Relaxed point defects in La3Ir2 (R-3)

Each is one defect in a periodic cell, named by the atoms that it adds and removes. Nearby atoms may have rearranged, and its site needn't be the most stable one. Unless it was free, the lattice is the bulk crystal's, which may come from another functional.

Os in place of one La atom (Ir24La35Os), relaxed in r2SCAN:
60
Lattice="0 10.2928 5.8157 8.9138 -5.1464 5.8157 8.9138 5.1464 -5.8157" pbc="T T T"
La 8.917 5.148 -2.74
Ir 9.885 2.466 -1.708
Ir 6.112 5.652 -1.707
Ir 10.757 7.327 -1.707
La 6.816 2.485 -1.281
La 12.274 4.66 -1.28
La 7.663 8.3 -1.281
Os 0.004 0.003 0.002
La 8.918 0.002 0.002
La 4.462 7.722 0.001
La 14.862 -0.479 1.129
La 1.072 2.814 1.13
La 10.819 13.111 1.13
La 10.003 3.085 1.245
La 6.589 5.241 1.244
La 10.162 7.12 1.245
La 5.719 -0.6 1.324
La 15.496 5.253 1.323
La 5.54 10.794 1.324
Ir 11.457 0.436 1.616
Ir 3.57 5.308 1.616
Ir 11.73 9.702 1.616
Ir 2.789 0.327 1.721
Ir 7.294 2.113 1.658
Ir 16.158 2.251 1.72
Ir 12.358 5.259 1.658
Ir 7.102 8.074 1.658
Ir 7.807 12.868 1.72
La 4.477 2.609 2.362
La 13.338 2.572 2.362
La 8.94 10.265 2.363
La 8.897 0.032 3.457
La 4.498 7.726 3.456
La 13.359 7.688 3.456
Ir 10.028 -2.57 4.098
Ir 1.677 8.047 4.099
Ir 15.048 9.97 4.099
Ir 6.106 0.595 4.202
Ir 10.734 2.225 4.161
Ir 5.477 5.039 4.161
Ir 14.268 4.991 4.202
Ir 10.543 8.183 4.161
Ir 6.382 9.859 4.202
La 12.297 -0.496 4.494
La 2.34 5.046 4.493
La 12.118 10.897 4.495
La 7.673 3.177 4.575
La 11.247 5.056 4.575
La 7.833 7.212 4.575
La 7.017 -2.814 4.689
La 16.764 7.484 4.69
La 2.972 10.777 4.689
La 4.46 2.576 5.817
La 10.174 1.997 7.099
La 5.56 5.637 7.1
La 11.019 7.811 7.099
Ir 7.079 2.97 7.527
Ir 11.724 4.646 7.526
Ir 7.951 7.829 7.526
La 8.918 5.148 8.559

Os in place of one Ir atom (Ir23La36Os, net moment 0.7 μB), relaxed in r2SCAN:
60
Lattice="0 10.2928 5.8157 8.9138 -5.1464 5.8157 8.9138 5.1464 -5.8157" pbc="T T T"
La 8.905 5.134 -2.369
Ir 9.904 2.46 -1.655
Ir 6.088 5.681 -1.658
Ir 10.77 7.328 -1.662
La 6.754 2.453 -1.29
La 12.295 4.624 -1.291
La 7.674 8.333 -1.298
La 0.023 0.005 -0.003
La 4.469 7.729 0.011
La 13.364 7.715 -0.006
La 5.69 -0.637 1.259
La 14.623 -0.604 1.28
La 1.08 3.096 1.285
La 9.988 3.08 1.278
La 6.594 5.239 1.282
La 15.51 5.246 1.281
La 10.151 7.107 1.28
La 5.538 10.815 1.307
La 11.043 12.948 1.292
Ir 16.191 2.063 1.649
Ir 7.961 13.007 1.646
Ir 2.584 0.389 1.658
Ir 11.521 0.388 1.658
Ir 7.28 2.061 1.676
Ir 3.499 5.269 1.659
Ir 12.408 5.275 1.652
Ir 7.053 8.11 1.653
Ir 11.728 9.768 1.658
La 4.459 2.561 2.363
La 13.368 2.579 2.377
La 8.892 10.284 2.395
La 8.913 0.001 3.436
La 13.373 7.715 3.443
La 4.482 7.751 3.464
Ir 9.882 -2.693 4.159
Ir 6.094 0.526 4.154
Ir 10.769 2.187 4.164
Ir 5.409 5.012 4.156
Ir 14.335 5.019 4.163
Ir 1.636 8.235 4.158
Ir 10.564 8.22 4.154
Os 6.333 9.904 4.174
Ir 15.228 9.904 4.163
La 6.777 -2.671 4.531
La 12.292 -0.504 4.529
La 7.668 3.189 4.531
La 2.331 5.057 4.524
La 11.229 5.053 4.529
La 7.823 7.216 4.537
La 16.754 7.206 4.533
La 3.237 10.913 4.521
La 12.115 10.895 4.544
La 8.864 10.289 5.803
La 10.167 1.96 7.107
La 5.528 5.648 7.107
La 11.045 7.825 7.088
Ir 7.056 2.96 7.475
Ir 11.724 4.635 7.458
Ir 7.958 7.828 7.497
La 8.919 5.145 8.187
